Relaxed structures from a DFT study of these cases:
- the reaction Si(Me2amd)2* + H(Me2amd)(g) → Si(Me2amd)3* + H* (on O) (Me2amd = N,N'-dimethylacetamidinate) at a top Si atom (originally bonded to 4 O) on amorphous SiO2 with 1.4 free OH per nm²
- a top Si atom (originally bonded to 4 O) carrying 2 Me2amd (the surface has 2 H on its O atoms; Me2amd = N,N'-dimethylacetamidinate) on amorphous SiO2 with 1.4 free OH per nm²
- a top Si atom (originally bonded to 4 O) carrying 3 Me2amd (the surface has 3 H on its O atoms; Me2amd = N,N'-dimethylacetamidinate) on amorphous SiO2 with 1.4 free OH per nm²

They can include metastable forms and reference structures, such as a clean host or a free molecule. Learned potentials proposed many of the starting structures, and made any amorphous part.

A slab (C12H38N6O58Si29), relaxed in r2SCAN+rVV10 with the first 34 atoms held:
143
Lattice="12.0481 0 0 -0.1842 12.0409 0 0 0 30" pbc="T T F"
H 6.495 8.504 6
H 1.397 2.37 6.221
H 5.891 4.253 6.189
H 11.44 11.547 6.236
O 0.269 11.591 6.618
O 0.771 2.226 6.933
O 8.161 3.645 7.092
H 10.633 4.226 7.212
Si 6.606 3.958 7.436
Si 6.571 8.685 7.449
Si 0.771 0.764 7.654
O 7.192 10.182 7.744
H 2.94 4.14 7.884
Si 9.444 3.98 8.027
O 5.941 2.668 8.148
O 7.549 7.546 8.092
O 5.076 8.57 8.086
O 2.237 0.405 8.21
O 6.488 5.182 8.481
O 9.145 0.083 8.704
O 11.695 0.874 8.784
O 9.067 5.368 8.81
O 3.884 10.753 8.875
O 9.703 2.679 8.951
Si 7.654 6.183 8.968
Si 7.948 10.878 9.001
Si 3.326 0.06 9.346
Si 10.2 1.178 9.301
Si 4.285 9.267 9.312
O 8.806 9.659 9.647
O 2.968 8.441 9.835
O 6.863 11.426 10.101
O 5.329 9.28 10.562
O 2.308 11.819 10.685
Si 2.874 4.252 9.373
O 4.471 1.159 9.645
O 2.802 5.844 9.556
Si 5.312 2.534 9.65
O 4.286 3.729 9.979
O 1.685 3.525 10.246
O 7.41 6.434 10.546
Si 2.93 7.029 10.621
O 6.465 2.65 10.802
O 10.256 0.989 10.884
Si 9.241 9.535 11.22
O 4.349 6.942 11.423
O 1.664 7.011 11.587
O 10.677 10.11 11.64
O 8.987 3.126 11.731
O 9.136 7.995 11.699
Si 7.042 11.485 11.681
Si 1.222 3.228 11.799
O 11.671 2.959 11.89
Si 5.095 8.324 11.869
Si 10.287 2.152 12.009
Si 7.52 2.492 12.014
Si 7.81 7.089 11.966
O 8.149 10.386 12.04
Si 2.034 0.211 12.2
O 7.801 0.887 12.164
O 2.002 1.863 12.295
H 10.867 6.836 12.328
O 11.398 6.034 12.406
O 6.54 7.967 12.487
O 5.723 11.338 12.586
O 0.356 11.757 12.615
O 1.49 4.587 12.691
Si 0.927 6.148 12.743
O 4.078 9.077 12.844
O 8.179 6.037 13.125
Si 11.33 10.614 13.054
O 2.884 11.505 13.223
O 10.067 1.379 13.393
O 7.032 2.972 13.489
H 10.093 4.535 13.71
O 0.031 9.331 13.671
Si 3.52 10.156 13.906
O 1.216 6.992 14.105
O 10.163 11.134 14.108
Si 9.152 0.24 14.197
H 6.052 5.09 14.192
Si 5.999 11.524 14.206
O 7.617 11.27 14.362
Si 1.017 8.522 14.7
O 5.928 0.979 14.754
C 10.204 4.352 14.774
Si 7.945 6.104 14.75
O 2.421 9.361 14.763
O 4.822 10.588 14.824
Si 7.054 2.143 14.928
H 10.253 3.28 14.955
O 6.41 5.516 14.978
H 11.134 4.826 15.101
O 8.497 1.4 15.219
O 8.139 7.514 15.424
N 9.069 4.951 15.47
H 6.493 4.036 15.925
O 6.659 3.097 16.15
O 0.448 8.515 16.183
H 5.297 8.074 16.269
H 11.582 8.108 16.334
O 10.302 7.321 16.619
H 10.469 10.406 16.611
C 8.945 4.803 16.804
H 9.346 2.709 16.963
Si 8.723 7.627 17.103
N 8.681 9.502 17.123
H 5.56 10.614 17.207
H 9.212 11.534 17.175
H 7.012 11.639 17.164
C 5.621 7.852 17.291
C 9.651 10.541 17.318
H 10.688 3.781 17.375
H 5.568 6.772 17.418
H 10.741 6.764 17.368
C 7.392 9.544 17.407
C 9.608 3.641 17.461
N 8.253 5.725 17.451
N 6.978 8.285 17.534
C 6.559 10.757 17.616
H 4.916 8.312 17.99
H 10.079 10.505 18.329
H 0.588 4.949 18.433
H 9.365 3.586 18.516
H 7.11 4.464 18.686
H 6.453 10.945 18.689
C 7.707 5.377 18.76
N 11.053 6.239 18.752
N 9.28 7.693 19.016
H 7.063 6.189 19.088
C 0.254 5.663 19.188
H 1.056 6.406 19.291
H 8.486 5.242 19.514
C 10.403 7.098 19.494
H 7.496 8.554 19.669
C 8.533 8.488 19.981
H 0.177 5.118 20.137
H 8.918 9.514 20.081
C 10.883 7.448 20.884
H 11.927 7.176 21.007
H 8.538 8.039 20.976
H 10.779 8.513 21.088
H 10.31 6.914 21.647

A slab (C12H38N6O58Si29), relaxed in r2SCAN+rVV10 with the first 34 atoms held:
143
Lattice="12.0481 0 0 -0.1842 12.0409 0 0 0 30" pbc="T T F"
H 6.495 8.504 6
H 1.397 2.37 6.221
H 5.891 4.253 6.189
H 11.44 11.547 6.236
O 0.269 11.591 6.618
O 0.771 2.226 6.933
O 8.161 3.645 7.092
H 10.633 4.226 7.212
Si 6.606 3.958 7.436
Si 6.571 8.685 7.449
Si 0.771 0.764 7.654
O 7.192 10.182 7.744
H 2.94 4.14 7.884
Si 9.444 3.98 8.027
O 5.941 2.668 8.148
O 7.549 7.546 8.092
O 5.076 8.57 8.086
O 2.237 0.405 8.21
O 6.488 5.182 8.481
O 9.145 0.083 8.704
O 11.695 0.874 8.784
O 9.067 5.368 8.81
O 3.884 10.753 8.875
O 9.703 2.679 8.951
Si 7.654 6.183 8.968
Si 7.948 10.878 9.001
Si 3.326 0.06 9.346
Si 10.2 1.178 9.301
Si 4.285 9.267 9.312
O 8.806 9.659 9.647
O 2.968 8.441 9.835
O 6.863 11.426 10.101
O 5.329 9.28 10.562
O 2.308 11.819 10.685
Si 2.883 4.253 9.372
O 4.468 1.158 9.642
Si 5.314 2.529 9.647
O 2.808 5.846 9.552
O 4.294 3.729 9.978
O 1.694 3.531 10.248
O 7.412 6.424 10.552
Si 2.927 7.029 10.618
O 6.477 2.618 10.784
O 10.263 0.994 10.886
Si 9.233 9.529 11.221
O 4.342 6.944 11.425
O 1.653 7.012 11.576
O 10.668 10.106 11.644
O 8.991 3.134 11.706
O 9.131 7.988 11.696
Si 7.044 11.485 11.681
Si 1.228 3.237 11.798
O 11.675 2.976 11.878
Si 5.094 8.322 11.867
Si 10.292 2.17 12.001
Si 7.529 2.492 11.998
Si 7.806 7.081 11.973
O 8.133 10.371 12.042
Si 2.028 0.217 12.196
O 7.829 0.881 12.172
O 1.999 1.867 12.296
H 10.856 6.829 12.322
O 11.39 6.031 12.412
O 6.536 7.963 12.491
O 5.714 11.359 12.574
O 0.35 11.762 12.609
O 1.49 4.594 12.694
Si 0.921 6.152 12.738
O 4.082 9.08 12.846
Si 11.312 10.631 13.055
O 8.195 6.064 13.158
O 2.877 11.511 13.221
O 10.071 1.429 13.402
O 7.033 2.979 13.456
O 0.006 9.359 13.706
H 10.098 4.615 13.772
Si 3.516 10.165 13.898
O 1.208 7.01 14.094
O 10.132 11.171 14.083
Si 9.123 0.285 14.171
Si 5.984 11.548 14.194
O 7.598 11.295 14.361
O 5.896 1.001 14.734
Si 1.011 8.534 14.702
C 10.16 4.372 14.829
Si 7.945 6.16 14.772
O 2.419 9.369 14.757
O 4.818 10.599 14.818
Si 7.016 2.176 14.894
H 10.171 3.29 14.941
O 6.399 5.608 15.017
O 8.46 1.435 15.203
H 11.086 4.802 15.219
O 8.158 7.576 15.443
N 9.013 4.973 15.509
H 5.838 6.257 15.452
H 6.399 4.079 15.78
O 6.584 3.161 16.079
O 0.476 8.508 16.198
H 5.36 8.157 16.285
H 11.615 8.1 16.36
H 10.55 10.404 16.547
O 10.321 7.322 16.644
C 8.836 4.823 16.838
H 9.803 2.903 16.873
Si 8.753 7.677 17.118
N 8.749 9.55 17.103
H 5.681 10.765 17.12
H 9.331 11.57 17.115
H 7.167 11.739 17.135
C 5.651 8.009 17.336
C 9.748 10.569 17.265
H 10.749 6.763 17.401
C 7.466 9.635 17.401
C 9.291 3.588 17.54
N 8.209 5.795 17.479
H 5.521 6.957 17.593
N 7.02 8.391 17.58
C 6.667 10.877 17.573
H 8.417 3.072 17.94
H 4.945 8.58 17.947
H 10.19 10.532 18.27
H 9.941 3.862 18.37
H 0.543 4.918 18.44
H 6.881 4.662 18.646
H 6.514 11.071 18.639
C 7.614 5.464 18.766
N 10.986 6.173 18.77
N 9.295 7.724 19.032
H 7.111 6.347 19.153
C 0.012 5.36 19.284
H 8.359 5.148 19.503
H 8.296 9.507 19.493
C 10.248 6.91 19.556
H 11.717 4.528 19.918
H 0.746 5.93 19.867
C 8.617 8.591 19.981
H 7.72 8.134 20.422
H 9.275 8.896 20.795
C 10.426 6.845 21.058
H 10.948 5.933 21.336
H 11.022 7.686 21.421
H 9.472 6.87 21.581

A slab (C12H38N6O58Si29), relaxed in r2SCAN+rVV10 with the first 34 atoms held:
143
Lattice="12.0481 0 0 -0.1842 12.0409 0 0 0 30" pbc="T T F"
H 6.495 8.504 6
H 1.397 2.37 6.221
H 5.891 4.253 6.189
H 11.44 11.547 6.235
O 0.269 11.591 6.618
O 0.771 2.226 6.933
O 8.161 3.645 7.092
H 10.633 4.226 7.212
Si 6.606 3.958 7.436
Si 6.571 8.685 7.449
Si 0.771 0.764 7.654
O 7.192 10.182 7.744
H 2.94 4.14 7.884
Si 9.444 3.98 8.027
O 5.941 2.668 8.148
O 7.549 7.546 8.092
O 5.076 8.57 8.086
O 2.237 0.405 8.21
O 6.488 5.182 8.481
O 9.145 0.083 8.704
O 11.695 0.874 8.784
O 9.067 5.368 8.81
O 3.884 10.753 8.875
O 9.703 2.679 8.951
Si 7.654 6.183 8.968
Si 7.948 10.878 9.001
Si 3.326 0.06 9.346
Si 10.2 1.178 9.301
Si 4.285 9.267 9.312
O 8.806 9.659 9.647
O 2.968 8.441 9.835
O 6.863 11.426 10.101
O 5.329 9.28 10.562
O 2.308 11.819 10.685
Si 2.869 4.248 9.373
O 4.472 1.159 9.646
O 2.795 5.841 9.557
Si 5.312 2.536 9.652
O 4.283 3.729 9.977
O 1.684 3.514 10.247
O 7.401 6.441 10.543
Si 2.932 7.028 10.618
O 6.46 2.665 10.808
O 10.254 0.983 10.882
Si 9.253 9.533 11.219
O 4.353 6.942 11.418
O 1.667 7.012 11.586
O 8.985 3.12 11.744
O 9.127 7.994 11.703
O 10.701 10.065 11.665
Si 7.049 11.485 11.681
Si 1.218 3.217 11.799
O 11.665 2.953 11.892
Si 5.085 8.33 11.869
Si 10.283 2.141 12.013
Si 7.513 2.493 12.022
Si 7.788 7.103 11.961
O 8.181 10.409 12.035
Si 2.043 0.197 12.207
O 7.788 0.892 12.156
O 1.989 1.847 12.301
H 10.898 6.853 12.259
O 11.407 6.047 12.406
O 6.535 8 12.481
O 5.739 11.314 12.594
O 0.381 11.704 12.636
O 1.489 4.578 12.686
Si 0.938 6.141 12.74
O 4.056 9.073 12.838
O 8.123 6.058 13.131
Si 11.345 10.576 13.084
O 2.904 11.507 13.23
O 10.079 1.345 13.384
O 7.031 2.96 13.506
H 9.978 4.617 13.634
O 0.001 9.29 13.757
Si 3.528 10.153 13.913
O 1.243 6.972 14.106
O 10.178 11.11 14.129
Si 9.171 0.221 14.213
H 6.09 4.857 14.17
Si 6.018 11.5 14.215
O 7.637 11.257 14.358
C 10.119 4.413 14.689
Si 7.816 6.11 14.747
Si 1.045 8.484 14.739
O 5.951 0.956 14.769
O 2.424 9.362 14.773
O 4.836 10.568 14.828
Si 7.078 2.12 14.946
H 10.092 3.337 14.861
O 6.33 5.407 14.925
H 11.101 4.798 14.979
O 8.524 1.389 15.22
N 9.071 5.095 15.444
O 7.823 7.526 15.442
H 9.874 8.114 15.404
H 6.488 3.992 15.97
O 6.718 3.065 16.183
O 0.542 8.405 16.248
O 10.064 7.872 16.315
H 11.643 8.132 16.419
H 9.682 10.837 16.464
H 4.946 7.717 16.654
C 9.037 4.966 16.79
H 9.408 2.875 17.005
H 10.824 3.923 17.15
Si 8.525 7.774 17.097
N 8.134 9.63 17.101
C 8.947 10.799 17.269
H 8.357 11.718 17.27
C 9.768 3.824 17.406
N 8.343 5.853 17.469
C 6.904 9.444 17.549
H 4.918 10.195 17.466
H 6.16 11.456 17.464
H 5.619 6.395 17.599
C 5.458 7.472 17.591
N 6.739 8.133 17.697
C 5.89 10.482 17.868
H 1.073 6.728 18.166
H 9.519 10.754 18.205
H 0.551 5.058 18.372
H 4.797 7.723 18.427
H 9.691 3.835 18.486
N 11.053 6.437 18.515
C 0.389 6.078 18.728
C 7.997 5.512 18.848
N 9.33 7.964 18.769
H 7.516 4.532 18.88
C 10.616 7.531 19.034
H 5.788 10.575 18.953
H 7.295 6.253 19.219
H 0.384 8.584 19.378
H 8.879 5.518 19.492
H 0.696 6.107 19.783
H 8.694 9.752 19.791
H 7.618 8.365 19.908
C 11.489 8.416 19.902
C 8.669 8.654 19.866
H 11.035 9.382 20.105
H 9.115 8.382 20.824
H 11.734 7.94 20.855

A slab (C12H38N6O58Si29), relaxed in r2SCAN+rVV10 with the first 34 atoms held:
143
Lattice="12.0481 0 0 -0.1842 12.0409 0 0 0 30" pbc="T T F"
H 6.495 8.504 6
H 1.397 2.37 6.221
H 5.891 4.253 6.189
H 11.44 11.547 6.235
O 0.269 11.591 6.618
O 0.771 2.226 6.933
O 8.161 3.645 7.092
H 10.633 4.226 7.212
Si 6.606 3.958 7.436
Si 6.571 8.685 7.449
Si 0.771 0.764 7.654
O 7.192 10.182 7.744
H 2.94 4.14 7.884
Si 9.444 3.98 8.027
O 5.941 2.668 8.148
O 7.549 7.546 8.092
O 5.076 8.57 8.086
O 2.237 0.405 8.21
O 6.488 5.182 8.481
O 9.145 0.083 8.704
O 11.695 0.874 8.784
O 9.067 5.368 8.81
O 3.884 10.753 8.875
O 9.703 2.679 8.951
Si 7.654 6.183 8.968
Si 7.948 10.878 9.001
Si 3.326 0.06 9.346
Si 10.2 1.178 9.301
Si 4.285 9.267 9.312
O 8.806 9.659 9.647
O 2.968 8.441 9.835
O 6.863 11.426 10.101
O 5.329 9.28 10.562
O 2.308 11.819 10.685
Si 3.055 4.291 9.372
O 3.148 5.883 9.539
O 4.469 1.135 9.631
Si 5.367 2.451 9.62
O 4.42 3.684 10.034
O 1.821 3.678 10.239
O 6.703 2.32 10.513
O 7.36 6.398 10.553
Si 2.909 7.04 10.613
O 10.343 1.054 10.883
O 1.466 6.873 11.284
Si 9.116 9.449 11.264
O 9.07 3.199 11.602
O 11.729 3.178 11.654
Si 1.281 3.355 11.746
O 4.143 7.093 11.678
O 10.559 10.027 11.673
Si 7.043 11.526 11.701
Si 7.662 2.453 11.772
O 9.009 7.903 11.793
Si 10.422 2.304 11.927
Si 5.036 8.44 11.946
Si 7.661 6.983 12.04
Si 1.957 0.294 12.145
O 7.973 10.278 12.072
O 8.113 0.857 12.186
O 1.95 1.941 12.229
H 10.82 6.799 12.27
O 6.464 7.977 12.502
O 0.272 11.808 12.466
O 11.349 6.06 12.597
O 5.712 11.782 12.57
O 1.527 4.672 12.712
Si 0.918 6.213 12.662
O 4.195 9.393 12.906
O 6.799 3.019 12.97
Si 11.214 10.733 13.003
O 7.775 5.868 13.212
O 2.792 11.7 13.233
O 10.3 1.664 13.37
H 4.952 5.797 13.717
O 1.356 7.247 13.834
O -0.045 9.56 13.794
Si 9.072 0.608 13.917
Si 3.522 10.433 13.941
O 9.977 11.369 13.878
Si 5.936 11.992 14.228
H 10.652 6.344 14.41
O 7.527 11.659 14.378
Si 7.027 2.632 14.547
O 5.431 6.097 14.494
Si 1.06 8.677 14.615
Si 6.987 5.651 14.684
O 5.882 1.476 14.785
O 8.448 1.902 14.807
O 2.423 9.572 14.752
O 4.758 11.047 14.835
O 6.947 4.079 15.219
O 10.554 6.789 15.262
H 8.679 9.119 15.311
H 9.612 6.716 15.5
H 5.346 8.534 15.554
O 7.763 6.503 15.775
H 11.831 7.772 16.095
O 0.574 8.351 16.11
C 8.935 9.448 16.317
H 10.023 9.37 16.439
H 8.647 10.499 16.393
H 9.954 4.584 16.507
H 3.947 8.219 16.593
C 5.022 8.408 16.592
H 8.312 4.34 17.061
H 5.206 9.353 17.111
N 5.766 7.357 17.204
H 3.253 6.373 17.313
N 8.234 8.639 17.274
H 3.879 4.714 17.368
C 9.293 4.669 17.379
H 11.762 5.292 17.361
Si 7.625 6.913 17.498
C 5.356 6.207 17.671
C 3.962 5.711 17.805
N 9.206 6.032 17.894
N 6.455 5.522 18.019
H 6.382 3.409 18.122
H 9.646 3.964 18.137
C 11.59 5.654 18.375
C 10.371 6.551 18.426
C 8.167 8.889 18.579
H 0.428 6.19 18.7
H 0.382 8.385 18.748
C 6.447 4.295 18.768
H 9.528 10.499 18.769
H 3.686 5.632 18.86
N 10.409 7.74 18.932
H 11.468 4.777 19.015
N 7.544 7.86 19.133
C 8.62 10.133 19.246
H 7.848 10.904 19.161
H 7.373 4.219 19.34
H 5.614 4.257 19.476
C 11.637 8.251 19.495
H 11.438 9.236 19.925
H -0.009 7.629 20.306
H 8.821 9.952 20.299
C 7.545 7.538 20.527
H 6.828 6.736 20.706
H 8.537 7.197 20.854
H 7.248 8.388 21.148

A slab (C12H38N6O58Si29), relaxed in r2SCAN+rVV10 with the first 34 atoms held:
143
Lattice="12.0481 0 0 -0.1842 12.0409 0 0 0 30" pbc="T T F"
H 6.495 8.504 6
H 1.397 2.37 6.221
H 5.891 4.253 6.189
H 11.44 11.547 6.235
O 0.269 11.591 6.618
O 0.771 2.226 6.933
O 8.161 3.645 7.092
H 10.633 4.226 7.212
Si 6.606 3.958 7.436
Si 6.571 8.685 7.449
Si 0.771 0.764 7.654
O 7.192 10.182 7.744
H 2.94 4.14 7.884
Si 9.444 3.98 8.027
O 5.941 2.668 8.148
O 7.549 7.546 8.092
O 5.076 8.57 8.086
O 2.237 0.405 8.21
O 6.488 5.182 8.481
O 9.145 0.083 8.704
O 11.695 0.874 8.784
O 9.067 5.368 8.81
O 3.884 10.753 8.875
O 9.703 2.679 8.951
Si 7.654 6.183 8.968
Si 7.948 10.878 9.001
Si 3.326 0.06 9.346
Si 10.2 1.178 9.301
Si 4.285 9.267 9.312
O 8.806 9.659 9.647
O 2.968 8.441 9.835
O 6.863 11.426 10.101
O 5.329 9.28 10.562
O 2.308 11.819 10.685
Si 2.857 4.241 9.384
Si 5.316 2.536 9.633
O 2.875 5.839 9.554
O 4.488 1.145 9.657
O 4.243 3.68 10.001
O 1.638 3.562 10.278
O 7.423 6.45 10.547
O 6.57 2.777 10.621
Si 2.936 7.03 10.617
O 10.253 1 10.9
Si 9.304 9.564 11.195
O 1.599 6.927 11.502
O 4.3 7.001 11.509
O 10.829 9.998 11.477
O 9.132 8.044 11.718
Si 7.144 11.573 11.671
Si 1.22 3.194 11.834
O 9.046 3.155 11.843
Si 7.506 2.619 11.923
Si 5.105 8.374 11.9
O 11.689 2.86 12.035
Si 7.815 7.11 11.968
O 8.341 10.555 12.032
O 7.726 1.028 12.058
Si 10.257 2.079 12.118
Si 2.101 0.22 12.205
H 11.021 6.758 12.213
O 2.07 1.866 12.304
O 6.565 8.025 12.476
O 5.898 11.294 12.646
O 0.424 11.74 12.57
O 1.545 4.541 12.743
O 11.476 6.085 12.736
Si 1.061 6.114 12.786
O 4.157 9.154 12.925
Si 11.506 10.476 12.884
O 8.184 6.091 13.141
O 6.756 3.228 13.203
O 2.958 11.558 13.249
O 0.346 9.225 13.403
O 9.968 1.276 13.496
H 4.339 3.492 13.781
Si 3.658 10.266 13.981
O 10.345 10.844 13.957
O 1.563 6.975 14.082
H 10.589 6.473 14.248
Si 6.125 11.731 14.221
Si 9.536 0.012 14.462
O 5.891 1.207 14.537
H 11.326 3.626 14.532
O 7.744 11.581 14.503
H 4.065 5.015 14.614
Si 1.23 8.524 14.577
Si 6.627 2.653 14.73
C 4.243 3.948 14.764
Si 8.449 6.309 14.762
O 10.001 6.843 14.932
O 2.549 9.445 14.856
O 4.949 10.771 14.87
H 7.502 8.341 14.968
H 3.377 3.499 15.256
O 7.467 7.467 15.363
H 11.352 2.181 15.549
O 8.018 2.551 15.484
N 5.485 3.714 15.515
O 8.137 4.962 15.506
C 11.406 3.269 15.565
H 0.34 3.559 15.947
H 11.549 8.078 15.854
O 9.963 0.325 15.983
O 0.392 8.448 15.956
H 9.436 1.006 16.443
N 10.35 3.815 16.374
H 0.215 5.824 16.518
Si 8.463 3.71 16.676
C 5.6 4.153 16.789
H 3.81 5.321 16.763
C 10.494 4.831 17.2
H 4.724 0.5 17.259
N 6.735 4.092 17.439
C 4.352 4.664 17.441
H 5.803 11.331 17.381
C 11.765 5.561 17.45
N 6.596 1.336 17.563
H 3.692 3.824 17.681
C 5.654 0.26 17.776
N 9.324 5.036 17.798
N 8.705 2.266 17.901
H 7.975 6.612 17.929
H 0.392 4.914 18.018
H 11.607 6.47 18.025
C 7.774 1.254 18.084
H 9.645 7.083 18.185
H 10.683 1.623 18.424
H 4.561 5.209 18.353
C 8.918 6.293 18.38
H 7.5 11.2 18.532
H 5.414 0.104 18.837
C 9.856 2.236 18.804
H 9.1 11.892 18.785
C 8.218 0.041 18.88
C 6.681 4.21 18.895
H 10.225 3.247 18.952
H 6.427 5.221 19.219
H 5.965 3.501 19.314
H 7.663 3.967 19.29
H 8.776 6.218 19.463
H 9.585 1.858 19.792
H 7.988 0.161 19.943
